Relaxed point defects in NdNiAl2 (Cmcm)

Each is one defect in a periodic cell, named by the atoms that it adds and removes. Nearby atoms may have rearranged, and its site needn't be the most stable one. Unless it was free, the lattice is the bulk crystal's, which may come from another functional.

One Nd vacancy (Al24Nd11Ni12), relaxed in r2SCAN:
47
Lattice="-6.0763 -5.4588 6.8835 -6.0763 5.4588 6.8835 -6.0763 5.4588 -6.8835" pbc="T T T"
Al -8.126 3.575 -3.843
Al -4.027 3.575 -3.843
Nd -6.076 4.915 -1.855
Ni -8.104 2.37 -1.724
Ni -4.048 2.37 -1.724
Nd -10.142 4.867 -1.717
Ni -10.124 7.829 -1.717
Al -10.135 1.861 -0.367
Al -6.076 1.881 -0.399
Al -12.153 3.461 0.417
Al -8.078 3.589 0.38
Al -4.075 3.589 0.38
Al -10.103 9.034 0.402
Nd -8.126 0.582 1.721
Nd -4.026 0.582 1.721
Ni -10.094 3.136 1.721
Ni -6.076 3.068 1.721
Nd -10.156 6.037 1.721
Ni -12.153 8.562 1.721
Al -6.076 -1.874 3.036
Al -12.153 3.461 3.025
Al -8.078 3.589 3.062
Al -4.075 3.589 3.062
Al -14.17 1.861 3.808
Al -10.135 1.861 3.808
Al -6.076 1.881 3.841
Al -12.153 7.355 3.838
Ni -6.076 -3.079 5.136
Nd -8.087 -0.592 5.167
Ni -12.153 2.38 5.189
Ni -8.104 2.37 5.166
Nd -14.163 4.867 5.158
Nd -10.142 4.867 5.158
Nd -6.076 4.915 5.297
Al -8.094 -3.598 6.517
Al -14.175 1.857 6.478
Al -10.13 1.857 6.478
Al -6.076 1.896 6.488
Al -12.153 3.585 7.29
Al -8.126 3.575 7.285
Ni -8.135 -2.322 8.604
Nd -12.153 0.576 8.604
Nd -8.073 0.578 8.604
Ni -14.173 3.062 8.604
Ni -10.133 3.062 8.604
Al -14.175 1.857 10.73
Al -10.13 1.857 10.73

One Ni vacancy (Al24Nd12Ni11), relaxed in r2SCAN:
47
Lattice="-6.0763 -5.4588 6.8835 -6.0763 5.4588 6.8835 -6.0763 5.4588 -6.8835" pbc="T T T"
Al -8.169 3.655 -3.797
Ni -8.104 2.402 -1.736
Ni -4.049 2.402 -1.736
Nd -10.184 4.888 -1.669
Nd -6.076 4.894 -1.654
Ni -10.125 7.861 -1.706
Al -10.125 1.858 -0.402
Al -6.076 1.889 -0.397
Al -12.153 3.497 0.415
Al -8.115 3.578 0.4
Al -4.037 3.578 0.4
Nd -12.153 0.453 1.721
Nd -8.098 0.588 1.721
Nd -4.054 0.588 1.721
Ni -10.131 3.062 1.721
Ni -6.076 3.083 1.721
Nd -10.119 6.06 1.721
Al -6.076 -1.865 3.046
Al -12.153 3.497 3.027
Al -8.115 3.578 3.042
Al -4.037 3.578 3.042
Al -10.06 -1.804 3.086
Al -14.181 1.858 3.844
Al -10.125 1.858 3.844
Al -6.076 1.889 3.839
Al -12.153 7.429 3.828
Nd -14.121 4.888 5.11
Nd -10.184 4.888 5.11
Nd -6.076 4.894 5.095
Ni -6.076 -3.077 5.159
Nd -8.045 -0.57 5.215
Ni -12.153 2.381 5.167
Ni -8.104 2.402 5.178
Al -8.104 -3.6 6.482
Al -14.172 1.891 6.483
Al -10.134 1.891 6.483
Al -6.076 1.97 6.497
Al -16.136 3.655 7.239
Al -8.169 3.655 7.239
Al -12.153 3.594 7.28
Ni -8.098 -2.397 8.604
Nd -12.153 0.595 8.604
Nd -8.11 0.601 8.604
Ni -14.182 3.078 8.604
Ni -10.123 3.078 8.604
Al -14.172 1.891 10.725
Al -10.134 1.891 10.725

One Al vacancy (Al23Nd12Ni12), relaxed in r2SCAN:
47
Lattice="-6.0763 -5.4588 6.8835 -6.0763 5.4588 6.8835 -6.0763 5.4588 -6.8835" pbc="T T T"
Al -8.111 3.622 -3.832
Al -4.041 3.622 -3.832
Ni -8.092 2.399 -1.727
Ni -4.061 2.399 -1.727
Nd -10.204 4.84 -1.674
Nd -6.076 4.888 -1.736
Ni -10.117 7.833 -1.726
Al -10.118 1.873 -0.406
Al -6.076 1.896 -0.394
Al -8.102 3.613 0.388
Al -4.05 3.613 0.388
Al -10.113 9.055 0.395
Nd -8.112 0.603 1.731
Nd -4.041 0.603 1.731
Nd -12.153 0.686 1.669
Ni -10.11 3.055 1.746
Ni -6.076 3.085 1.732
Nd -10.14 6.051 1.729
Ni -12.153 8.625 1.723
Al -6.076 -1.877 3.049
Al -12.153 3.574 3.021
Al -8.106 3.594 3.052
Al -4.047 3.594 3.052
Al -12.153 7.375 3.828
Al -14.17 1.858 3.862
Al -10.135 1.858 3.862
Al -6.076 1.877 3.851
Ni -6.076 -3.158 5.152
Nd -8.025 -0.618 5.209
Ni -12.153 2.393 5.184
Ni -8.112 2.375 5.157
Nd -14.161 4.875 5.154
Nd -10.144 4.875 5.154
Nd -6.076 4.875 5.181
Al -8.111 -3.586 6.477
Al -14.177 1.868 6.496
Al -10.128 1.868 6.496
Al -6.076 1.905 6.506
Al -12.153 3.596 7.288
Al -8.116 3.597 7.278
Ni -8.119 -2.404 8.63
Nd -12.153 0.59 8.602
Nd -8.089 0.592 8.612
Ni -14.178 3.085 8.606
Ni -10.127 3.085 8.606
Al -14.201 1.884 10.716
Al -10.104 1.884 10.716
